Relaxed structures from a DFT study of gaseous AsH2(NEtMe); name: (ethylmethylamino)arsine

They can include metastable forms and fragments. An ion may have rearranged or come apart. Learned potentials proposed many of the starting structures.

The neutral form of AsH2(NEtMe) (1 As, 3 C, 10 H and 1 N atoms, singlet), relaxed in ωB97X-D3(BJ):
15
pbc="F F F"
As -1.86 -0.324 0.975
H -2.989 0.452 0.312
H -1.425 0.908 1.785
C 1.535 -0.622 0.671
C 0.474 -1.064 -0.34
N -0.697 -0.197 -0.446
C -0.429 1.131 -0.966
H 1.947 0.368 0.422
H 2.373 -1.337 0.692
H 1.114 -0.568 1.688
H 0.927 -1.14 -1.345
H 0.12 -2.076 -0.081
H 0.177 1.054 -1.886
H 0.108 1.791 -0.255
H -1.377 1.626 -1.226

The cation of AsH2(NEtMe) (1 As, 3 C, 10 H and 1 N atoms, charge +1, doublet), relaxed in ωB97X-D3(BJ):
15
pbc="F F F"
As -1.573 0.583 1.347
H -1.602 2.094 1.428
H -0.712 0.351 2.57
C 0.3 -1.837 -0.282
C 0.871 -0.507 0.228
N -0.126 0.556 0.151
C -0.159 1.366 -1.048
H -0.539 -2.18 0.341
H 1.092 -2.598 -0.238
H -0.04 -1.754 -1.325
H 1.189 -0.599 1.278
H 1.737 -0.194 -0.375
H -0.137 0.715 -1.938
H 0.748 1.995 -1.065
H -1.049 2.007 -1.072

The anion of AsH2(NEtMe) (1 As, 3 C, 10 H and 1 N atoms, charge -1, doublet), relaxed in ωB97X-D3(BJ):
15
pbc="F F F"
As 2.234 0.703 -0.167
H 2.752 -0.444 -1.029
H 2.497 -0.048 1.133
C -0.799 0.351 1.799
C -0.921 0.295 0.277
N 0.063 -0.577 -0.305
C -0.136 -0.641 -1.727
H 0.182 0.758 2.089
H -0.877 -0.665 2.222
H -1.586 0.984 2.248
H -0.864 1.341 -0.125
H -1.954 -0.053 0.017
H -0.097 0.354 -2.243
H -1.13 -1.08 -1.992
H 0.636 -1.276 -2.197

The neutral form of AsH(NEtMe) (1 As, 3 C, 9 H and 1 N atoms, doublet), relaxed in ωB97X-D3(BJ):
14
pbc="F F F"
As -0.68 2.264 0.417
H 0.467 2.261 1.423
C 1.541 -0.52 -0.246
C 0.365 -0.413 0.724
N -0.708 0.451 0.256
C -1.603 -0.124 -0.729
H 1.993 0.471 -0.41
H 1.222 -0.915 -1.224
H 2.316 -1.193 0.153
H 0.717 -0.03 1.695
H -0.061 -1.415 0.915
H -2.077 -1.039 -0.331
H -2.403 0.591 -0.973
H -1.088 -0.388 -1.671

The cation of AsH(NEtMe) (1 As, 3 C, 9 H and 1 N atoms, charge +1, singlet), relaxed in ωB97X-D3(BJ):
14
pbc="F F F"
As -0.249 0.463 -1.958
H -0.592 -0.796 -2.743
C 0.414 1.855 0.611
C 0.196 0.367 0.798
N -0.135 -0.369 -0.444
C -0.344 -1.809 -0.233
H 1.258 2.07 -0.064
H 0.654 2.301 1.586
H -0.488 2.363 0.233
H -0.629 0.172 1.503
H 1.095 -0.118 1.214
H 0.575 -2.242 0.19
H -1.166 -1.948 0.484
H -0.588 -2.308 -1.177

The anion of AsH(NEtMe) (1 As, 3 C, 9 H and 1 N atoms, charge -1, singlet), relaxed in ωB97X-D3(BJ):
14
pbc="F F F"
As -1.946 -0.076 -1.1
H -2.365 -1.08 0.013
C 0.183 1.836 0.672
C 0.356 0.325 0.569
N -0.066 -0.213 -0.712
C 0.441 -1.558 -0.874
H 0.503 2.204 1.664
H 0.782 2.343 -0.104
H -0.874 2.096 0.51
H 1.432 0.083 0.715
H -0.186 -0.166 1.414
H 1.551 -1.577 -0.799
H 0.044 -2.268 -0.108
H 0.146 -1.949 -1.859
